Relaxed structures from a DFT study of S at the coincidence interface of Ir(111) with Ti(0001)

They can include metastable forms and reference structures, such as a clean host or a free molecule. Learned potentials proposed many of the starting structures, and made any amorphous part.

A slab (Ir95STi52, net moment 12.6 μB), relaxed in r2SCAN with the first 29 atoms held:
148
Lattice="10.8748 0 0 -5.4374 9.4178 0 0 0 33.02" pbc="T T F"
Ti -0.003 6.283 13.247
Ti 9.043 0.296 13.292
Ti 1.164 1.442 13.292
Ti 4.13 2.063 13.284
Ti 7.022 2.554 13.284
Ti -1.007 3.311 13.296
Ti 2.098 4.223 13.311
Ti 5.151 4.813 13.284
Ti -2.836 5.494 13.311
Ti 3.072 6.899 13.296
Ti 6.096 7.692 13.292
Ti -2.074 8.638 13.296
Ti 0.731 9.131 13.311
Ir 4.12 0.722 15.404
Ir 6.867 0.849 15.409
Ir 2.732 3.05 15.409
Ir 5.435 3.143 15.382
Ir 0.083 3.153 15.443
Ir 8.189 3.216 15.404
Ir -1.328 5.503 15.405
Ir 1.335 5.525 15.405
Ir 3.995 5.492 15.404
Ir 6.705 5.531 15.409
Ir -2.756 7.773 15.443
Ir -0.016 7.82 15.405
Ir 2.665 7.922 15.443
Ir 1.378 0.697 15.53
Ir 9.582 0.853 15.53
Ir 5.344 7.88 15.53
S 0.42 4.6 4.806
Ti 0.83 2.877 6.426
Ti -1.282 5.082 6.426
Ti 1.694 5.819 6.429
Ti 0.002 0.009 6.525
Ti 2.895 0.745 6.54
Ti 5.836 1.454 6.532
Ti 6.7 4.348 6.541
Ti 4.612 6.537 6.545
Ti -3.346 7.249 6.515
Ti 2.519 8.684 6.51
Ti 8.733 2.119 6.59
Ti 3.816 3.62 6.586
Ti -0.431 8.026 6.556
Ti -0.837 3.403 8.64
Ti 2.046 4.108 8.637
Ti 0.003 6.258 8.63
Ti 9.221 0.416 8.702
Ti 1.211 1.246 8.684
Ti 4.172 1.897 8.703
Ti 7.066 2.668 8.704
Ti 5.043 4.868 8.704
Ti -2.904 5.568 8.663
Ti 2.909 6.98 8.666
Ti 5.882 7.757 8.683
Ti -2.115 8.47 8.679
Ti 0.888 9.192 8.673
Ti 2.867 0.75 11.045
Ti 8.789 2.126 11.029
Ti 0.834 2.975 10.999
Ti 3.752 3.677 11.039
Ti -1.241 5.042 10.985
Ti 1.69 5.824 10.986
Ti 4.632 6.568 11.04
Ti -3.291 7.201 11.016
Ti -0.456 7.977 10.988
Ti 2.442 8.658 11.02
Ti 0.007 0.006 11.079
Ti 5.81 1.42 11.056
Ti 6.739 4.337 11.054
Ir 5.451 0.016 17.706
Ir 8.162 0.046 17.729
Ir 1.39 2.33 17.724
Ir 4.093 2.349 17.709
Ir -1.35 2.399 17.73
Ir 6.795 2.378 17.723
Ir 0.019 4.713 17.701
Ir 2.72 4.693 17.703
Ir 5.416 4.704 17.709
Ir 8.135 4.72 17.705
Ir -1.373 7.05 17.698
Ir 1.348 7.085 17.7
Ir 4.036 7.059 17.727
Ir 6.754 7.053 17.724
Ir -2.692 9.392 17.726
Ir -0.002 0.003 17.757
Ir 0.005 1.575 19.933
Ir 2.728 1.557 19.922
Ir 5.441 1.569 19.931
Ir 8.166 1.588 19.937
Ir -1.359 3.943 19.921
Ir 1.358 3.921 19.92
Ir 4.07 3.921 19.918
Ir 6.792 3.942 19.932
Ir -2.727 6.288 19.92
Ir -0.002 6.283 19.918
Ir 2.703 6.276 19.92
Ir 5.418 6.282 19.924
Ir -4.078 8.631 19.938
Ir -1.35 8.627 19.92
Ir 1.364 8.639 19.922
Ir 4.074 8.638 19.933
Ir 4.08 0.789 22.14
Ir 9.511 0.791 22.146
Ir 0.001 3.143 22.148
Ir 2.715 3.139 22.144
Ir 5.43 3.146 22.148
Ir -1.363 5.5 22.147
Ir 1.357 5.498 22.148
Ir 4.078 5.498 22.144
Ir 6.795 5.497 22.142
Ir 2.718 7.849 22.148
Ir -0.006 7.851 22.148
Ir 1.36 0.781 22.153
Ir 6.795 0.781 22.154
Ir 8.158 3.148 22.155
Ir -2.723 7.853 22.154
Ir 5.44 7.852 22.154
Ir 5.43 0.007 24.345
Ir 8.16 0.008 24.344
Ir 4.078 2.349 24.343
Ir 6.794 2.359 24.348
Ir 9.513 2.353 24.343
Ir 2.715 4.71 24.349
Ir 5.439 4.715 24.343
Ir 8.145 4.718 24.344
Ir 1.359 2.331 24.363
Ir -0.001 4.715 24.352
Ir -4.081 7.1 24.409
Ir -1.382 7.079 24.366
Ir 1.357 7.064 24.352
Ir 4.098 7.079 24.363
Ir -5.411 9.405 24.407
Ir -2.747 9.404 24.407
Ir -0.026 1.619 26.503
Ir 2.74 1.614 26.503
Ir 5.429 1.568 26.519
Ir 8.164 1.568 26.519
Ir -1.363 3.929 26.525
Ir 1.356 3.92 26.527
Ir 4.076 3.925 26.523
Ir 6.794 3.939 26.519
Ir -2.694 6.241 26.505
Ir 5.41 6.241 26.502
Ir -0.005 6.284 26.528
Ir 2.724 6.284 26.527
Ir -1.31 8.636 26.504
Ir 1.361 8.635 26.526
Ir 4.027 8.634 26.504

A slab (Ir96STi52, net moment 14.1 μB), relaxed in r2SCAN with the first 29 atoms held:
149
Lattice="10.8748 0 0 -5.4374 9.4178 0 0 0 33.02" pbc="T T F"
Ti -0.003 6.283 13.247
Ti 9.043 0.296 13.292
Ti 1.164 1.442 13.292
Ti 4.13 2.063 13.284
Ti 7.022 2.554 13.284
Ti -1.007 3.311 13.296
Ti 2.098 4.223 13.311
Ti 5.151 4.813 13.284
Ti -2.836 5.494 13.311
Ti 3.072 6.899 13.296
Ti 6.096 7.692 13.292
Ti -2.074 8.638 13.296
Ti 0.731 9.131 13.311
Ir 4.12 0.722 15.404
Ir 6.867 0.849 15.409
Ir 2.732 3.05 15.409
Ir 5.435 3.143 15.382
Ir 0.083 3.153 15.443
Ir 8.189 3.216 15.404
Ir -1.328 5.503 15.405
Ir 1.335 5.525 15.405
Ir 3.995 5.492 15.404
Ir 6.705 5.531 15.409
Ir -2.756 7.773 15.443
Ir -0.016 7.82 15.405
Ir 2.665 7.922 15.443
Ir 1.378 0.697 15.53
Ir 9.582 0.853 15.53
Ir 5.344 7.88 15.53
Ti 2.897 0.739 6.53
Ti 5.831 1.445 6.532
Ti 8.77 2.141 6.53
Ti 0.82 2.893 6.497
Ti 3.763 3.631 6.531
Ti 6.692 4.33 6.532
Ti -1.263 5.06 6.5
Ti 1.671 5.796 6.499
Ti 4.619 6.524 6.53
Ti -3.351 7.248 6.497
Ti -0.434 7.969 6.5
Ti 2.506 8.683 6.497
Ti 5.429 9.413 6.512
Ti -0.008 6.275 8.648
Ti 9.2 0.438 8.68
Ti 1.207 1.219 8.68
Ti 4.161 1.931 8.685
Ti 7.107 2.641 8.685
Ti -0.859 3.378 8.659
Ti 2.058 4.095 8.656
Ti 5.019 4.834 8.685
Ti -2.929 5.576 8.657
Ti 2.926 6.987 8.659
Ti 5.88 7.749 8.68
Ti -2.093 8.46 8.66
Ti 0.847 9.155 8.656
Ti 2.871 0.746 11.038
Ti 5.809 1.418 11.046
Ti 8.787 2.119 11.037
Ti 0.834 2.971 11.012
Ti 3.752 3.675 11.047
Ti 6.734 4.328 11.047
Ti -1.246 5.037 10.996
Ti 1.69 5.826 10.996
Ti 4.638 6.556 11.038
Ti -3.29 7.207 11.013
Ti -0.461 7.975 10.996
Ti 2.439 8.659 11.012
Ti 10.87 0 11.075
Ir 5.45 0.016 17.703
Ir 8.162 0.048 17.73
Ir 1.389 2.33 17.726
Ir 4.093 2.347 17.706
Ir -1.354 2.397 17.732
Ir 6.798 2.378 17.712
Ir 0.017 4.712 17.7
Ir 2.72 4.693 17.703
Ir 5.417 4.703 17.706
Ir 8.134 4.721 17.704
Ir -1.373 7.05 17.701
Ir 1.347 7.086 17.7
Ir 4.035 7.058 17.727
Ir 6.754 7.054 17.727
Ir -2.692 9.392 17.729
Ir -0.001 0.003 17.759
Ir 0.009 1.576 19.934
Ir 2.729 1.558 19.926
Ir 5.438 1.57 19.919
Ir 8.161 1.591 19.931
Ir -1.358 3.949 19.921
Ir 1.358 3.921 19.922
Ir 4.07 3.921 19.919
Ir 6.79 3.942 19.919
Ir -2.726 6.289 19.927
Ir -0.002 6.282 19.921
Ir 2.703 6.275 19.921
Ir 5.418 6.279 19.927
Ir -4.075 8.63 19.938
Ir -1.351 8.626 19.926
Ir 1.36 8.635 19.922
Ir 4.075 8.633 19.934
Ir 6.804 0.793 22.129
Ir 9.503 0.796 22.133
Ir 2.716 3.141 22.146
Ir 5.436 3.142 22.141
Ir 8.152 3.136 22.13
Ir 1.356 5.498 22.149
Ir 4.076 5.496 22.145
Ir 1.358 0.789 22.157
Ir 4.082 0.789 22.152
Ir -0.003 3.146 22.151
Ir -1.361 5.496 22.156
Ir 6.796 5.495 22.153
Ir -2.717 7.85 22.156
Ir 0.001 7.853 22.156
Ir 2.714 7.851 22.151
Ir 5.432 7.852 22.158
Ir 2.717 4.711 24.349
Ir 0.005 0 24.358
Ir 5.43 -0.001 24.36
Ir 8.154 0.006 24.353
Ir -1.363 2.359 24.352
Ir 1.359 2.352 24.357
Ir 4.078 2.352 24.355
Ir 6.796 2.358 24.351
Ir -2.722 4.722 24.359
Ir -0.006 4.716 24.359
Ir 5.438 4.714 24.355
Ir -4.074 7.07 24.366
Ir -1.367 7.071 24.368
Ir 1.353 7.068 24.359
Ir 4.079 7.068 24.356
Ir -2.719 9.413 24.365
Ir -0.007 1.574 26.522
Ir 2.717 1.624 26.527
Ir 5.443 1.575 26.521
Ir 8.156 1.573 26.523
Ir -1.364 3.924 26.522
Ir 1.353 3.924 26.527
Ir 4.082 3.924 26.525
Ir 6.796 3.924 26.521
Ir 0.045 6.256 26.529
Ir 2.719 6.284 26.527
Ir 5.392 6.258 26.527
Ir 1.364 8.638 26.524
Ir 4.073 8.641 26.522
Ir -2.718 6.243 26.613
Ir -4.114 8.658 26.61
Ir -1.325 8.657 26.611
S -2.72 7.854 28.243
